Relaxed structures: Pm-3m TbZn(100) on Fm-3m TaN(100)

4 cells of TbZn(100) on 5 of TaN(100), with [001] along [01-3]; the film is strained by −2.2% and −2.2% in the plane and +2.1% along its normal. The learned potential PET-MAD placed the film on the substrate, for up to three pairs of terminations. DFT then relaxed up to 6 Å on each side of the interface, with the rest of the substrate held and the rest of the film rigid, and the same atoms of each slab alone.

The interface (30 N, 30 Ta, 16 Tb and 16 Zn atoms), relaxed in r2SCAN+rVV10:
92
Lattice="3.1032 6.2063 0 -6.2063 3.1032 0 0 0 40.32" pbc="T T F"
N -3.381 3.003 6.885
N -0.277 3.003 6.885
N -3.381 6.106 6.885
N -0.277 6.106 6.885
N 2.826 6.106 6.885
Ta -1.831 1.448 7.247
Ta -4.934 4.551 7.247
Ta -1.831 4.551 7.247
Ta 1.272 4.551 7.247
Ta -1.831 7.654 7.247
Ta -3.341 3.025 9.172
Ta -0.238 3.025 9.172
Ta -3.341 6.128 9.172
Ta -0.238 6.128 9.172
Ta 2.865 6.128 9.172
N -1.789 1.476 9.423
N -4.892 4.58 9.423
N -1.789 4.58 9.423
N 1.314 4.58 9.423
N -1.789 7.683 9.423
N -3.404 3.011 11.427
N -0.301 3.011 11.427
N -3.404 6.114 11.427
N -0.301 6.114 11.427
N 2.802 6.114 11.427
Ta -1.844 1.462 11.638
Ta -4.947 4.565 11.638
Ta -1.844 4.565 11.638
Ta 1.259 4.565 11.638
Ta -1.844 7.668 11.638
Ta 0.028 0.082 13.622
Ta -3.063 3.172 13.62
Ta 0.027 3.198 13.615
Ta -3.072 6.295 13.616
Ta 0.034 6.289 13.634
N -4.637 4.734 13.874
N -1.538 1.63 13.98
N -1.544 4.731 13.973
N 1.565 4.729 13.978
N -1.546 7.829 13.979
N -0.05 0.073 15.892
N -0.01 3.128 15.897
N -3.199 3.154 15.891
N -3.168 6.199 15.908
N -0.056 6.241 15.904
Ta -4.733 4.671 16.082
Ta -1.636 1.605 16.186
Ta -1.604 4.655 16.182
Ta 1.517 4.698 16.186
Ta -1.635 7.779 16.186
N -4.692 4.689 18.123
Ta -3.031 3.054 18.18
Ta -0.159 3.217 18.179
Ta 2.985 6.12 18.179
Ta -0.035 6.232 18.207
Ta -3.06 6.352 18.177
N -1.514 1.521 18.484
N 1.454 4.607 18.493
N -1.667 4.75 18.487
N -1.526 7.863 18.492
Tb -1.025 1.388 20.83
Tb 1.327 4.105 20.829
Tb -2.153 4.866 20.834
Tb -1.402 8.343 20.833
Zn -4.694 4.663 22.694
Zn -0.031 6.23 22.713
Zn -1.634 3.113 23.019
Zn -3.161 7.794 23.021
Tb -0.812 0.727 24.612
Tb -3.869 2.361 24.614
Tb 0.644 3.874 24.6
Tb -2.402 5.526 24.602
Zn -1.61 3.121 26.451
Zn -4.713 4.672 26.451
Zn -0.059 6.224 26.451
Zn -3.162 7.776 26.451
Tb -0.834 0.794 28.263
Tb -3.937 2.345 28.263
Tb 0.717 3.897 28.263
Tb -2.386 5.448 28.263
Zn -1.608 3.122 30.076
Zn -4.711 4.674 30.076
Zn -0.056 6.226 30.076
Zn -3.159 7.777 30.076
Tb -0.836 0.788 31.897
Tb -3.939 2.34 31.897
Tb 0.716 3.891 31.897
Tb -2.387 5.443 31.897
Zn -1.608 3.116 33.583
Zn -4.712 4.668 33.583
Zn -0.057 6.22 33.583
Zn -3.16 7.771 33.583

The strained slab of Pm-3m TbZn(100) alone (16 Tb and 16 Zn atoms), relaxed in r2SCAN+rVV10:
32
Lattice="3.1032 6.2063 0 -6.2063 3.1032 0 0 0 25.6" pbc="T T F"
Tb -0.992 0.716 6.513
Tb -4.095 2.267 6.513
Tb 0.56 3.819 6.513
Tb -2.543 5.37 6.513
Zn -1.767 3.044 8.216
Zn -4.87 4.596 8.216
Zn -0.216 6.148 8.216
Zn -3.319 7.699 8.216
Tb -0.991 0.717 10.093
Tb -4.095 2.269 10.093
Tb 0.56 3.82 10.093
Tb -2.543 5.372 10.093
Zn -1.767 3.045 11.917
Zn -4.87 4.597 11.917
Zn -0.215 6.149 11.917
Zn -3.319 7.7 11.917
Tb -0.991 0.718 13.728
Tb -4.094 2.27 13.728
Tb 0.56 3.821 13.728
Tb -2.543 5.373 13.728
Zn -1.765 3.047 15.541
Zn -4.868 4.599 15.541
Zn -0.213 6.15 15.541
Zn -3.316 7.702 15.541
Tb -0.993 0.713 17.363
Tb -4.096 2.264 17.363
Tb 0.559 3.816 17.363
Tb -2.544 5.367 17.363
Zn -1.765 3.041 19.048
Zn -4.868 4.593 19.048
Zn -0.214 6.144 19.048
Zn -3.317 7.696 19.048

The interface (30 N, 30 Ta, 16 Tb and 16 Zn atoms), relaxed in r2SCAN+rVV10:
92
Lattice="3.1032 6.2063 0 -6.2063 3.1032 0 0 0 40.32" pbc="T T F"
N -3.381 3.003 7.196
N -0.277 3.003 7.196
N -3.381 6.106 7.196
N -0.277 6.106 7.196
N 2.826 6.106 7.196
Ta -1.831 1.448 7.558
Ta -4.934 4.551 7.558
Ta -1.831 4.551 7.558
Ta 1.272 4.551 7.558
Ta -1.831 7.654 7.558
Ta -3.341 3.025 9.483
Ta -0.238 3.025 9.483
Ta -3.341 6.128 9.483
Ta -0.238 6.128 9.483
Ta 2.865 6.128 9.483
N -1.789 1.476 9.734
N -4.892 4.58 9.734
N -1.789 4.58 9.734
N 1.314 4.58 9.734
N -1.789 7.683 9.734
N -3.404 3.011 11.738
N -0.301 3.011 11.738
N -3.404 6.114 11.738
N -0.301 6.114 11.738
N 2.802 6.114 11.738
Ta -1.844 1.462 11.949
Ta -4.947 4.565 11.949
Ta -1.844 4.565 11.949
Ta 1.259 4.565 11.949
Ta -1.844 7.668 11.949
Ta -6.17 3.172 13.938
Ta -3.064 3.182 13.94
Ta 0.03 3.18 13.934
Ta -3.056 6.277 13.939
Ta 0.031 6.277 13.946
N -1.533 1.615 14.242
N -4.646 4.73 14.238
N -1.539 4.714 14.324
N 1.566 4.718 14.263
N -1.535 7.832 14.275
N -3.191 3.156 16.134
N -3.137 6.249 16.116
N -0.063 3.083 16.211
N -0.004 6.225 16.216
N -0.082 0.059 16.277
Ta -1.698 1.652 16.456
Ta 1.483 4.613 16.483
Ta -4.66 4.668 16.48
Ta -1.617 4.682 16.536
Ta -1.632 7.768 16.494
Ta -3.071 3.102 18.531
Ta -0.002 3.293 18.515
Ta -0.188 6.273 18.533
Ta -3.086 9.227 18.51
N -1.519 1.542 18.576
Ta -3.171 6.141 18.571
N -4.75 4.672 18.665
N 1.518 4.756 18.696
N -1.593 7.776 18.769
N -1.621 4.673 18.978
Zn -0.847 1.79 20.691
Zn -4.47 3.725 20.82
Zn 1.13 5.516 20.83
Zn -2.681 7.374 20.969
Tb -1.678 4.617 21.4
Tb -0.134 7.757 22.425
Tb 1.329 3.084 22.459
Tb 2.94 6.273 22.9
Zn -2.408 6.703 24.146
Zn -1.082 2.651 24.223
Zn -3.712 3.979 24.181
Zn 0.333 5.349 24.205
Tb 1.381 3.134 26.119
Tb -1.722 4.685 26.119
Tb 2.932 6.237 26.119
Tb -0.171 7.788 26.119
Zn -0.947 2.358 27.93
Zn -4.05 3.909 27.93
Zn 0.605 5.461 27.93
Zn -2.498 7.013 27.93
Tb 1.38 3.131 29.726
Tb -1.723 4.683 29.726
Tb 2.931 6.234 29.726
Tb -0.172 7.786 29.726
Zn -0.948 2.356 31.601
Zn -4.051 3.908 31.601
Zn 0.604 5.459 31.601
Zn -2.5 7.011 31.601
Tb 1.378 3.126 33.294
Tb -1.726 4.677 33.294
Tb 2.929 6.229 33.294
Tb -0.174 7.781 33.294

The strained slab of Pm-3m TbZn(100) alone (16 Tb and 16 Zn atoms), relaxed in r2SCAN+rVV10:
32
Lattice="3.1032 6.2063 0 -6.2063 3.1032 0 0 0 25.6" pbc="T T F"
Zn -0.862 1.811 6.462
Zn -4.578 3.668 6.462
Zn 0.997 5.53 6.464
Zn -2.718 7.388 6.463
Tb -1.79 4.6 7.709
Tb 1.313 3.047 8.178
Tb -0.238 7.704 8.182
Tb 2.865 6.153 8.483
Zn -1.101 2.539 9.961
Zn -3.852 3.915 9.961
Zn 0.275 5.287 9.959
Zn -2.479 6.664 9.959
Tb 1.315 3.051 11.877
Tb -1.788 4.603 11.877
Tb 2.866 6.154 11.877
Tb -0.237 7.706 11.877
Zn -1.013 2.275 13.689
Zn -4.116 3.827 13.689
Zn 0.539 5.379 13.689
Zn -2.564 6.93 13.689
Tb 1.314 3.049 15.485
Tb -1.789 4.6 15.485
Tb 2.865 6.152 15.485
Tb -0.238 7.704 15.485
Zn -1.014 2.274 17.36
Zn -4.117 3.825 17.36
Zn 0.538 5.377 17.36
Zn -2.566 6.928 17.36
Tb 1.312 3.043 19.053
Tb -1.791 4.595 19.053
Tb 2.863 6.147 19.053
Tb -0.24 7.698 19.053
